Relaxed structures from a DFT study of interstitial H in amorphous In-Ga-Zn oxide (In:Ga:Zn = 2:3:1)

They can include metastable forms and reference structures, such as a clean host or a free molecule. Learned potentials proposed many of the starting structures, and made any amorphous part.

A periodic cell (Ga36HIn24O102Zn12, charge +1), relaxed in r2SCAN:
175
Lattice="12.9229 0 0 0 12.9229 0 0 0 12.9229" pbc="T T T"
O 7.421 8.424 0.092
O 3.508 2.329 0.161
Ga 2.85 4.087 0.247
Zn 6.069 4.5 0.565
O 1.788 7.724 0.559
Zn 1.288 11.351 0.649
O 8.653 2.65 0.708
O 1.154 4.527 0.71
Ga 9.466 4.286 0.806
O 8.012 5.5 0.815
Ga 12.13 8.833 0.996
Zn 10.193 11.425 1.019
O 6.276 1.128 1.073
O 5.705 10.968 1.077
O 3.678 12.541 1.058
O 11.645 2.272 1.224
Ga 2.885 9.071 1.197
O 10.403 9.523 1.207
Ga 2.653 1.081 1.318
O 4.521 8.383 1.34
Ga 7.047 12.296 1.267
O 1.006 0.249 1.365
Ga 12.145 0.551 1.364
O 3.828 4.932 1.569
Zn 4.751 6.578 1.589
O 8.851 12.82 1.601
In 6.431 9.125 1.818
O 0.13 10.214 1.833
Ga 7.341 2.357 1.936
In 1.022 6.26 1.872
O 12.083 7.244 1.917
O 6.176 3.727 2.283
O 8.16 10.046 2.632
O 2.854 10.305 2.58
O 11.299 12.293 2.571
O 9.756 4.433 2.686
O 6.362 7.172 2.74
Zn 7.843 5.94 2.76
O 2.89 2.007 2.864
Zn 11.331 3.089 2.852
O 12.549 4.672 2.927
Ga 9.644 9.054 2.888
In 4.504 11.572 2.886
O 6.564 12.374 3.149
In 4.151 3.613 3.208
H 1.593 1.871 3.364
In 11.052 6.125 3.375
O 9.3 7.272 3.406
In 9.606 0.294 3.536
O 1.943 7.205 3.527
Ga 12.366 10.761 3.522
O 8.004 1.909 3.641
O 0.599 2.055 3.691
O 5.707 9.863 3.887
Ga 0.778 3.866 4.067
Zn 2.416 9.341 4.132
O 10.841 9.804 4.112
Zn 7.387 10.848 4.243
O 2.452 4.469 4.256
O 10.669 1.982 4.375
O 4.726 5.785 4.433
O 4.377 0.091 4.459
In 6.261 0.986 4.536
O 7.516 5.132 4.631
In 5.523 7.892 4.557
In 8.993 3.461 4.725
O 5.351 2.917 4.85
Ga 2.952 6.263 4.76
O 0.588 9.683 4.759
O 12.751 12.138 4.751
O 8.711 12.112 5.026
O 12.235 6.397 5.053
O 3.614 8.239 5.319
In 12.556 1.231 5.378
Ga 5.879 4.618 5.379
O 10.066 5.15 5.377
O 12.888 3.625 5.741
In 8.573 6.713 5.674
O 8.645 8.809 5.686
In 0.515 7.822 5.802
O 2.807 10.824 5.78
In 3.398 1.009 5.94
Ga 1.096 11.424 5.918
In 10.511 9.595 6.236
Ga 11.707 5.072 6.312
O 1.441 0.479 6.415
O 2.095 6.205 6.401
O 6.531 7.546 6.374
O 6.629 0.487 6.534
O 8.105 3.163 6.678
O 3.188 2.887 6.816
Ga 3.366 9.387 6.83
Ga 8.497 12.206 6.861
In 1.572 4.218 7.038
O 7.106 10.881 7.026
O 5.513 4.99 7.115
O 11.983 8.503 7.157
O 11.688 1.031 7.297
Ga 7.496 9.052 7.301
O 1.73 8.617 7.434
O 0.076 11.038 7.444
O 10.123 11.334 7.382
O 10.864 3.856 7.583
O 12.837 5.686 7.639
Ga 5.543 11.848 7.644
O 4.044 0.106 7.75
Ga 7.224 1.811 7.695
O 8.636 6.015 7.715
Ga 9.087 4.235 7.862
O 4.636 10.189 7.921
Ga 5.699 6.628 7.971
O 8.719 0.747 8.068
O 4.068 7.563 8.131
O 9.14 9.002 8.236
Ga 12.05 12.387 8.227
Zn 1.909 1.143 8.327
Ga 2.337 6.86 8.273
Ga 11.884 2.56 8.37
In 4.365 3.677 8.435
Ga 0.186 9.411 8.443
O 0.769 2.781 8.46
O 2.601 4.954 8.779
O 6.216 2.722 8.9
O 6.684 8.035 8.886
Ga 9.868 10.555 9.175
O 6.12 12.74 9.188
Ga 12.495 6.075 9.391
O 0.657 12.915 9.351
In 8.86 7.264 9.451
Ga 9.675 0.856 9.646
O 3.315 2.079 9.593
O 8.966 3.75 9.633
O 11.555 9.768 9.577
Ga 4.38 0.494 9.706
O 5.365 5.394 9.656
O 1.033 7.201 9.657
In 4.839 8.997 9.659
O 10.877 12.35 9.694
O 1.447 9.837 9.819
O 10.945 6.879 9.939
O 11.102 2.043 9.995
O 8.313 11.177 9.956
In 1.581 3.585 10.327
In 7.034 4.12 10.335
O 12.547 4.522 10.327
Ga 1.591 11.568 10.365
O 3.348 12.046 10.475
Zn 10.638 4.017 10.691
Ga 7.194 12.602 10.733
O 7.941 6.012 10.881
O 3.65 7.713 10.873
Ga 11.171 8.493 10.868
O 8.459 1.062 10.978
O 9.355 8.72 11.016
Ga 4.337 6.025 11.098
O 5.684 10.203 11.077
In 12.431 0.608 11.188
In 1.657 8.397 11.41
O 5.386 0.391 11.46
O 3.067 4.728 11.474
In 7.738 9.905 11.595
O 0.64 2.31 11.728
O 0.581 11.882 11.837
O 6.049 3.329 11.978
O 12.481 8.568 12.119
In 4.387 11.404 12.285
Ga 7.39 6.727 12.446
O 7.688 11.836 12.436
O 10.798 4.445 12.548
Ga 5.247 1.798 12.591
O 5.56 6.149 12.554
O 2.634 10.133 12.596
O 11.043 0.02 12.774
Zn 9.284 0.985 12.793
Zn 12.546 3.544 12.903

A periodic cell (Ga36HIn24O102Zn12, charge +1), relaxed in HSE06:
175
Lattice="12.9229 0 0 0 12.9229 0 0 0 12.9229" pbc="T T T"
O 7.386 8.415 0.088
O 3.518 2.333 0.153
Ga 2.851 4.087 0.254
Zn 6.114 4.48 0.537
O 1.77 7.753 0.551
Zn 1.288 11.357 0.648
O 8.661 2.655 0.735
O 1.158 4.558 0.699
Ga 9.473 4.289 0.824
O 8.019 5.504 0.821
O 6.292 1.124 1.046
Ga 12.135 8.834 0.992
Zn 10.212 11.445 1.021
O 5.697 10.97 1.082
O 3.676 12.539 1.052
O 11.674 2.29 1.248
Ga 2.894 9.077 1.184
O 10.416 9.54 1.211
O 1.008 0.263 1.348
Ga 2.658 1.082 1.302
O 4.515 8.369 1.33
Ga 7.042 12.295 1.258
Ga 12.152 0.568 1.372
O 3.802 4.937 1.587
Zn 4.763 6.565 1.594
O 8.847 12.816 1.603
In 6.41 9.123 1.809
O 0.122 10.222 1.836
Ga 7.334 2.346 1.938
In 1.034 6.277 1.86
O 12.098 7.247 1.913
O 6.143 3.695 2.25
O 8.144 10.02 2.622
O 2.867 10.295 2.581
O 11.298 12.32 2.575
O 9.789 4.448 2.693
O 2.858 2.041 2.825
Zn 7.865 5.998 2.76
O 6.356 7.189 2.754
Zn 11.358 3.107 2.873
Ga 9.645 9.061 2.874
In 4.497 11.582 2.876
O 12.58 4.691 2.955
O 6.54 12.402 3.138
In 4.144 3.604 3.198
H 1.603 1.89 3.359
In 11.075 6.139 3.374
O 9.332 7.281 3.387
In 9.598 0.307 3.532
O 1.964 7.19 3.507
Ga 12.364 10.761 3.522
O 8 1.92 3.643
O 0.617 2.065 3.727
O 5.693 9.871 3.874
Ga 0.803 3.874 4.086
Zn 2.407 9.33 4.128
O 10.833 9.819 4.105
Zn 7.371 10.871 4.197
O 2.478 4.459 4.294
O 4.357 0.13 4.428
O 10.669 1.977 4.372
O 4.729 5.821 4.442
In 6.246 1.006 4.534
O 7.526 5.142 4.627
In 5.515 7.914 4.563
In 9.002 3.471 4.715
O 12.765 12.132 4.744
O 5.362 2.944 4.823
Ga 2.952 6.267 4.762
O 0.584 9.671 4.769
O 8.709 12.105 4.996
O 12.21 6.432 5.067
O 3.607 8.248 5.327
In 12.562 1.215 5.372
Ga 5.876 4.642 5.359
O 10.07 5.145 5.388
In 8.576 6.686 5.699
O 8.665 8.757 5.716
O 12.905 3.651 5.754
In 0.496 7.827 5.838
O 2.793 10.82 5.81
Ga 1.082 11.407 5.926
In 3.388 0.938 5.966
In 10.495 9.607 6.209
Ga 11.72 5.085 6.315
O 1.433 0.462 6.434
O 2.089 6.205 6.399
O 6.521 7.546 6.368
O 6.688 0.502 6.502
O 8.151 3.17 6.67
O 3.175 2.83 6.834
Ga 3.341 9.372 6.846
Ga 8.451 12.214 6.828
In 1.594 4.212 7.03
O 7.077 10.86 7.018
O 5.506 4.982 7.103
O 11.962 8.545 7.153
O 11.716 1.053 7.294
Ga 7.492 9.03 7.304
O 10.052 11.31 7.345
O 1.704 8.611 7.456
O 0.059 11.057 7.455
O 10.887 3.886 7.605
O 12.845 5.721 7.637
O 4.089 0.065 7.74
Ga 7.259 1.826 7.667
O 8.64 6.012 7.727
Ga 5.536 11.776 7.693
Ga 9.107 4.241 7.863
Ga 5.673 6.619 7.956
O 4.605 10.148 7.959
O 8.72 0.738 8.067
O 4.046 7.541 8.141
Ga 12.107 12.438 8.248
Zn 1.92 1.187 8.339
Ga 2.32 6.843 8.278
O 9.099 8.992 8.276
Ga 11.893 2.58 8.376
In 4.371 3.651 8.42
O 0.773 2.806 8.471
Ga 0.148 9.437 8.452
O 2.607 4.932 8.767
O 6.233 2.724 8.862
O 6.656 8.007 8.878
Ga 9.859 10.571 9.132
O 6.126 12.698 9.204
O 0.683 0.013 9.37
Ga 12.485 6.086 9.387
In 8.851 7.254 9.464
Ga 9.684 0.84 9.634
O 3.35 2.055 9.579
O 8.96 3.753 9.628
O 11.514 9.76 9.582
Ga 4.393 0.471 9.705
O 5.35 5.367 9.652
O 1.05 7.166 9.685
In 4.845 8.957 9.678
O 10.888 12.346 9.651
O 1.398 9.839 9.838
O 10.94 6.886 9.933
O 11.109 2.03 9.987
O 8.338 11.163 9.986
In 1.564 3.627 10.326
In 7.026 4.116 10.308
O 12.531 4.528 10.308
Ga 1.597 11.566 10.379
O 3.353 12.032 10.475
Zn 10.63 4.016 10.694
Ga 7.211 12.583 10.739
O 7.916 6.001 10.875
O 3.648 7.697 10.881
Ga 11.139 8.493 10.878
O 8.482 1.031 10.978
Ga 4.336 6.007 11.097
O 9.325 8.651 11.07
O 5.684 10.176 11.082
In 12.454 0.635 11.201
In 1.646 8.39 11.406
O 5.388 0.38 11.457
O 3.059 4.719 11.477
In 7.738 9.888 11.597
O 0.641 2.341 11.713
O 0.584 11.907 11.837
O 6.077 3.309 11.954
O 12.463 8.572 12.114
In 4.397 11.396 12.28
Ga 7.387 6.722 12.442
O 7.676 11.81 12.439
Ga 5.252 1.795 12.576
O 10.787 4.433 12.55
O 5.56 6.126 12.555
O 2.639 10.142 12.591
O 11.06 0.053 12.775
Zn 9.286 0.997 12.798
Zn 12.55 3.561 12.916

A periodic cell (Ga36HIn24O102Zn12, charge +1), relaxed in r2SCAN:
175
Lattice="12.9229 0 0 0 12.9229 0 0 0 12.9229" pbc="T T T"
Zn 12.515 3.519 0.033
O 3.487 2.381 0.104
O 7.426 8.441 0.141
Ga 2.789 4.146 0.238
Zn 6.181 4.554 0.429
O 1.067 4.733 0.38
O 1.749 7.873 0.539
Zn 1.106 11.356 0.638
O 8.582 2.75 0.694
Ga 9.465 4.348 0.787
O 8.025 5.576 0.8
Zn 10.381 11.592 0.89
O 6.268 1.176 1.042
Ga 12.13 8.85 0.98
O 4.537 8.495 1.073
O 1.05 0.322 1.16
O 11.633 2.203 1.237
Ga 2.895 9.189 1.152
O 10.44 9.642 1.169
O 5.486 11.115 1.161
Ga 2.48 1.405 1.345
Ga 6.975 12.345 1.308
Zn 4.721 6.685 1.412
O 3.6 5.18 1.56
O 8.804 12.82 1.575
In 1.053 6.256 1.789
In 6.361 9.202 1.784
Ga 7.256 2.442 1.914
O 12.109 7.247 1.867
O 0.14 10.197 1.903
O 3.745 0.273 2.022
Ga 12.485 0.821 2.08
O 6.044 3.807 2.142
O 2.393 2.859 2.456
O 9.822 4.476 2.632
O 8.098 10.054 2.592
O 11.346 12.355 2.574
Zn 7.804 6.116 2.708
O 6.24 7.244 2.703
O 2.863 10.258 2.663
O 12.711 4.607 2.848
Ga 9.621 9.102 2.784
H 3.92 0.706 2.889
Zn 11.323 3.144 2.867
In 4.496 11.45 3.149
In 4.128 3.878 3.183
O 6.526 12.395 3.214
In 11.103 6.12 3.296
O 9.326 7.31 3.321
O 2.039 7.157 3.409
In 9.546 0.326 3.478
O 0.239 1.762 3.576
O 7.93 1.979 3.583
Ga 12.313 10.763 3.568
Ga 1.014 3.498 3.705
O 5.723 9.865 3.948
Zn 2.191 9.105 3.995
O 10.787 9.806 4.069
Zn 7.429 10.857 4.241
O 10.536 2.011 4.372
O 4.687 5.807 4.441
O 4.318 0.253 4.457
O 2.441 4.397 4.512
O 7.515 5.196 4.546
In 6.242 1.067 4.561
In 5.454 7.895 4.575
O 5.369 3.01 4.696
In 8.967 3.502 4.663
Ga 2.892 6.257 4.767
O 12.619 12.116 4.836
O 12.295 6.391 4.931
O 0.546 9.653 4.856
O 8.726 12.119 4.996
Ga 5.911 4.645 5.347
O 10.095 5.167 5.284
O 3.532 8.311 5.301
In 12.43 1.297 5.488
O 0.058 3.524 5.556
In 8.609 6.732 5.616
O 8.614 8.819 5.673
O 2.774 11.03 5.882
In 0.413 7.734 5.997
Ga 0.986 11.403 5.957
In 3.309 0.711 6.104
Ga 11.795 4.963 6.121
In 10.467 9.653 6.181
O 6.517 7.515 6.339
O 2.097 6.226 6.418
O 1.313 0.465 6.509
O 6.685 0.52 6.516
O 8.098 3.213 6.62
O 3.277 2.699 6.82
In 1.712 4.109 6.789
Ga 3.255 9.472 6.779
Ga 8.44 12.251 6.827
O 7.072 10.868 7.034
O 5.533 4.926 7.086
O 11.89 8.578 7.206
Ga 7.484 9.027 7.293
O 10.02 11.33 7.32
O 11.681 1.145 7.434
O 10.908 3.839 7.446
O 12.782 5.803 7.45
O 1.696 8.64 7.498
O 0.043 11.088 7.546
O 8.656 6.022 7.642
Ga 7.282 1.856 7.66
Ga 9.157 4.258 7.769
Ga 5.548 11.711 7.777
O 4.098 12.897 7.849
Ga 5.706 6.563 7.932
O 4.6 10.08 7.907
O 8.705 0.748 8.095
O 4.069 7.448 8.139
Ga 2.348 6.776 8.275
O 9.095 9.013 8.27
Ga 12.146 12.529 8.324
Zn 1.864 1.176 8.408
O 0.836 2.826 8.365
In 4.375 3.589 8.411
Ga 11.933 2.751 8.535
Ga 0.11 9.461 8.495
O 2.609 4.865 8.674
O 6.22 2.661 8.884
O 6.679 7.961 8.851
Ga 9.887 10.622 9.11
Ga 12.407 6.029 9.21
O 6.088 12.611 9.312
In 8.838 7.229 9.403
O 0.686 0.033 9.49
O 8.974 3.745 9.528
O 3.317 2.023 9.615
O 5.378 5.345 9.617
O 1.017 7.018 9.647
In 4.805 8.868 9.615
O 11.483 9.734 9.629
O 10.845 12.319 9.622
Ga 9.686 0.848 9.674
Ga 4.341 0.431 9.763
O 10.924 6.83 9.897
O 1.367 9.774 9.905
O 12.377 4.353 9.956
O 8.375 11.158 10.034
O 11.086 2.028 10.068
In 1.585 3.621 10.262
In 7.05 4.081 10.262
Ga 1.542 11.518 10.46
O 3.321 11.933 10.469
Zn 10.544 4 10.698
Ga 7.248 12.58 10.756
O 7.956 5.951 10.86
O 3.581 7.653 10.862
Ga 11.098 8.427 10.872
O 8.4 1.096 10.962
Ga 4.349 5.985 11.046
O 5.721 10.001 11.037
O 9.284 8.504 11.115
In 12.403 0.658 11.389
O 3.103 4.686 11.423
In 1.561 8.24 11.366
O 5.239 0.36 11.539
In 7.792 9.87 11.598
O 0.651 2.39 11.71
O 0.402 11.78 11.842
O 6.055 3.324 11.908
O 12.426 8.495 12.107
In 4.52 11.272 12.16
Ga 7.442 6.787 12.379
O 10.792 0.027 12.528
O 10.796 4.44 12.52
O 5.586 6.186 12.485
O 7.453 11.768 12.452
Ga 5.223 1.841 12.572
O 2.665 10.415 12.71
Zn 9.267 1.112 12.817

A periodic cell (Ga36HIn24O102Zn12, charge +1), relaxed in HSE06:
175
Lattice="12.9229 0 0 0 12.9229 0 0 0 12.9229" pbc="T T T"
Zn 12.523 3.549 0.039
O 3.495 2.398 0.127
O 7.402 8.431 0.137
Ga 2.785 4.156 0.239
Zn 6.21 4.537 0.404
O 1.075 4.763 0.398
O 1.74 7.913 0.527
O 8.591 2.758 0.712
Zn 1.134 11.396 0.651
Ga 9.469 4.356 0.793
O 8.027 5.579 0.795
Zn 10.413 11.627 0.887
O 6.282 1.178 1.018
Ga 12.146 8.867 0.973
O 4.536 8.497 1.078
Ga 2.908 9.212 1.141
O 1.066 0.356 1.186
O 10.462 9.667 1.156
O 5.496 11.117 1.159
O 11.667 2.233 1.256
Ga 6.977 12.351 1.294
Ga 2.504 1.423 1.373
Zn 4.735 6.687 1.401
O 3.611 5.183 1.55
O 8.807 12.824 1.57
In 1.058 6.288 1.783
In 6.354 9.197 1.779
Ga 7.255 2.438 1.913
O 12.126 7.27 1.87
O 0.141 10.224 1.898
O 3.743 0.301 2.089
Ga 12.499 0.848 2.099
O 6.029 3.789 2.113
O 2.394 2.884 2.464
O 9.84 4.503 2.629
O 8.093 10.038 2.57
O 11.351 12.391 2.58
Zn 7.821 6.156 2.704
O 6.236 7.255 2.716
Ga 9.629 9.113 2.75
O 2.885 10.244 2.679
Zn 11.33 3.17 2.877
O 12.723 4.627 2.863
H 3.861 0.677 2.99
In 4.513 11.449 3.124
In 4.13 3.895 3.167
O 6.526 12.421 3.2
In 11.114 6.142 3.288
O 9.352 7.328 3.285
O 2.056 7.148 3.4
In 9.537 0.339 3.474
O 0.251 1.78 3.601
O 7.926 1.993 3.585
Ga 12.313 10.778 3.556
Ga 1.022 3.516 3.708
O 5.722 9.868 3.935
Zn 2.181 9.09 3.995
O 10.785 9.825 4.042
Zn 7.425 10.88 4.193
O 10.532 2.015 4.359
O 4.677 5.825 4.445
O 4.329 0.212 4.488
In 6.22 1.087 4.548
O 2.459 4.39 4.526
O 7.522 5.205 4.548
In 5.442 7.911 4.577
O 5.37 3.032 4.665
In 8.977 3.51 4.661
Ga 2.88 6.259 4.778
O 12.626 12.117 4.831
O 12.296 6.407 4.917
O 0.544 9.652 4.862
O 8.748 12.093 4.972
Ga 5.905 4.663 5.328
O 10.101 5.173 5.283
O 3.523 8.309 5.32
In 12.444 1.295 5.488
O 0.074 3.544 5.572
In 8.61 6.707 5.642
O 8.627 8.772 5.697
In 0.364 7.733 6.037
O 2.75 11.029 5.951
Ga 0.958 11.373 5.963
In 3.302 0.591 6.132
Ga 11.81 4.982 6.118
In 10.441 9.688 6.127
O 6.499 7.515 6.331
O 2.063 6.195 6.418
O 1.305 0.455 6.519
O 6.769 0.559 6.461
O 8.144 3.23 6.616
O 3.288 2.615 6.825
In 1.77 4.052 6.751
Ga 3.221 9.447 6.808
Ga 8.401 12.259 6.799
O 7.041 10.854 7.045
O 5.522 4.915 7.07
O 11.853 8.653 7.181
Ga 7.475 9.008 7.295
O 9.954 11.304 7.299
O 11.696 1.157 7.422
O 10.928 3.861 7.448
O 12.706 5.914 7.444
O 1.658 8.62 7.516
Ga 7.324 1.873 7.634
O 0.034 11.106 7.563
O 8.665 6.023 7.653
Ga 9.181 4.269 7.775
Ga 5.675 6.548 7.918
Ga 5.537 11.624 7.86
O 4.165 12.87 7.856
O 4.562 10.03 7.954
O 8.705 0.736 8.101
O 4.037 7.415 8.151
Ga 2.325 6.731 8.266
O 9.045 9 8.309
Ga 12.175 12.562 8.338
Zn 1.869 1.198 8.409
O 0.841 2.84 8.356
In 4.385 3.545 8.39
Ga 11.942 2.762 8.522
Ga 0.069 9.484 8.502
O 2.619 4.822 8.64
O 6.244 2.666 8.848
O 6.645 7.929 8.841
Ga 9.877 10.611 9.082
Ga 12.383 6.04 9.214
In 8.825 7.222 9.414
O 6.088 12.565 9.361
O 0.7 0.044 9.504
O 8.972 3.754 9.527
O 3.336 2.003 9.605
O 5.36 5.316 9.609
In 4.798 8.814 9.638
O 11.448 9.715 9.635
O 10.845 12.306 9.583
Ga 9.708 0.839 9.659
O 1.032 6.954 9.669
Ga 4.337 0.407 9.776
O 12.373 4.357 9.931
O 10.907 6.83 9.915
O 1.316 9.76 9.93
O 11.103 2.02 10.046
O 8.401 11.134 10.061
In 1.577 3.642 10.241
In 7.042 4.081 10.238
O 3.327 11.883 10.433
Ga 1.547 11.508 10.467
Zn 10.55 3.991 10.692
Ga 7.304 12.553 10.743
O 7.927 5.949 10.848
O 3.571 7.627 10.876
Ga 11.067 8.423 10.89
O 8.431 1.073 10.957
Ga 4.345 5.958 11.041
O 5.715 9.964 11.038
O 9.257 8.474 11.144
In 12.436 0.688 11.399
O 3.083 4.676 11.417
In 1.538 8.2 11.35
O 5.168 0.36 11.559
In 7.777 9.851 11.6
O 0.65 2.429 11.692
O 6.073 3.307 11.886
O 0.431 11.82 11.852
O 12.412 8.483 12.104
In 4.544 11.271 12.14
Ga 7.437 6.781 12.373
O 7.427 11.753 12.438
O 10.824 0.067 12.524
O 10.787 4.434 12.515
O 5.584 6.168 12.477
Ga 5.218 1.846 12.567
O 2.701 10.477 12.744
Zn 9.278 1.126 12.813

A periodic cell (Ga36HIn24O102Zn12, charge +1), relaxed in r2SCAN:
175
Lattice="12.9229 0 0 0 12.9229 0 0 0 12.9229" pbc="T T T"
O 7.426 8.441 0.088
O 3.554 2.391 0.203
Ga 2.832 4.093 0.313
Zn 6.26 4.499 0.436
O 1.004 4.491 0.571
O 1.816 7.781 0.583
Zn 1.207 11.358 0.639
O 8.589 2.702 0.701
Ga 9.497 4.285 0.784
O 8.053 5.534 0.812
Zn 10.409 11.554 0.916
O 6.293 1.141 1.046
Ga 12.153 8.825 0.994
O 5.701 10.997 1.094
O 11.645 2.22 1.205
Ga 2.916 9.144 1.198
O 10.461 9.596 1.217
O 3.786 12.707 1.153
O 1.124 0.265 1.298
O 4.532 8.413 1.315
Ga 7.055 12.314 1.268
Ga 2.694 1.194 1.443
H 0.602 4.212 1.455
Zn 4.767 6.59 1.529
O 8.845 12.793 1.603
O 3.435 5.207 1.691
In 6.424 9.154 1.815
Ga 7.265 2.411 1.925
O 12.194 7.215 1.897
O 0.163 10.187 1.867
Ga 12.489 0.802 2.001
In 1.206 6.353 1.965
O 6.017 3.766 2.147
O 2.526 2.622 2.62
O 9.921 4.453 2.615
O 2.872 10.335 2.612
O 11.362 12.348 2.579
Zn 7.908 6.078 2.734
O 6.352 7.193 2.725
O 8.145 10.016 2.675
O 12.899 4.574 2.832
Zn 11.393 3.095 2.89
Ga 9.675 9.09 2.865
In 4.498 11.623 2.9
O 6.526 12.408 3.179
In 4.15 3.813 3.252
In 11.17 6.082 3.307
O 9.407 7.275 3.357
In 9.569 0.307 3.495
O 0.148 1.812 3.52
O 7.922 1.963 3.597
Ga 12.385 10.737 3.55
O 1.968 7.257 3.677
Ga 1.108 3.419 3.799
O 5.69 9.902 3.901
O 10.864 9.792 4.121
O 4.181 0.395 4.21
Zn 2.462 9.353 4.161
Zn 7.372 10.886 4.247
O 10.532 1.984 4.394
O 4.754 5.82 4.441
In 6.177 1.062 4.499
O 2.491 4.424 4.519
O 7.561 5.176 4.578
In 5.554 7.93 4.566
In 8.973 3.445 4.708
O 5.402 3.027 4.777
O 0.627 9.674 4.793
O 12.718 12.103 4.789
Ga 2.994 6.269 4.856
O 12.3 6.324 4.99
O 8.66 12.177 5.026
O 10.114 5.103 5.31
In 12.477 1.222 5.427
Ga 5.951 4.669 5.396
O 3.665 8.27 5.372
O 0.087 3.465 5.57
In 8.664 6.705 5.645
O 8.685 8.787 5.677
In 0.552 7.77 5.786
O 2.847 10.899 5.793
Ga 1.086 11.411 5.935
In 3.407 0.845 6.019
Ga 11.797 4.909 6.17
In 10.567 9.524 6.239
O 1.403 0.453 6.422
O 6.556 7.552 6.378
O 6.331 0.535 6.511
O 2.117 6.22 6.467
O 8.043 3.15 6.634
O 3.254 2.773 6.837
Ga 3.373 9.434 6.847
In 1.645 4.143 6.895
Ga 8.59 12.123 6.856
O 7.132 10.888 7.016
O 5.527 5.007 7.121
O 12.025 8.422 7.159
O 11.659 0.975 7.333
Ga 7.515 9.041 7.29
O 10.871 3.732 7.446
O 1.762 8.632 7.43
O 10.171 11.262 7.352
O 0.097 10.993 7.47
Ga 7.163 1.767 7.635
O 12.837 5.556 7.553
O 8.686 5.992 7.663
Ga 5.547 11.838 7.663
Ga 9.119 4.201 7.767
O 3.926 12.896 7.845
O 4.686 10.158 7.928
O 8.655 0.692 8.002
Ga 5.708 6.636 7.977
O 4.082 7.542 8.192
O 9.153 8.979 8.231
Zn 1.878 1.096 8.348
Ga 2.36 6.827 8.29
Ga 12.073 12.346 8.252
Ga 11.898 2.53 8.382
O 0.783 2.75 8.389
In 4.365 3.647 8.425
Ga 0.22 9.357 8.45
O 2.598 4.897 8.753
O 6.209 2.703 8.863
O 6.703 8.012 8.901
Ga 9.884 10.53 9.184
O 6.082 12.742 9.191
Ga 12.486 6.017 9.285
In 8.866 7.232 9.426
O 0.629 12.884 9.399
O 8.965 3.769 9.541
Ga 9.638 0.816 9.611
O 3.303 2.073 9.622
O 1.004 7.172 9.604
O 11.572 9.713 9.568
O 10.82 12.294 9.639
Ga 4.328 0.469 9.738
O 5.346 5.363 9.678
In 4.844 8.978 9.693
O 1.472 9.803 9.841
O 10.95 6.825 9.903
O 8.298 11.158 9.93
O 11.058 2.008 9.967
O 12.521 4.459 10.237
In 1.592 3.543 10.266
In 7.042 4.093 10.262
Ga 1.551 11.538 10.412
Zn 10.594 4.024 10.584
O 3.29 12.063 10.558
Ga 7.169 12.607 10.713
O 8.375 1.11 10.887
O 7.938 5.987 10.874
O 3.631 7.686 10.906
Ga 11.177 8.437 10.851
O 9.359 8.684 11.01
Ga 4.312 5.989 11.11
O 5.669 10.2 11.102
In 12.344 0.533 11.275
In 1.649 8.373 11.411
O 5.351 0.397 11.46
O 2.988 4.756 11.541
O 0.636 2.238 11.639
In 7.754 9.926 11.588
O 0.454 11.756 11.841
O 6.062 3.312 11.905
O 12.483 8.509 12.116
In 4.39 11.455 12.325
O 10.754 4.404 12.45
Ga 7.406 6.759 12.416
O 7.632 11.862 12.408
O 10.799 -0.001 12.542
Ga 5.247 1.81 12.582
O 5.556 6.143 12.573
O 2.636 10.207 12.627
Zn 12.372 3.345 12.657
Zn 9.211 1.026 12.758
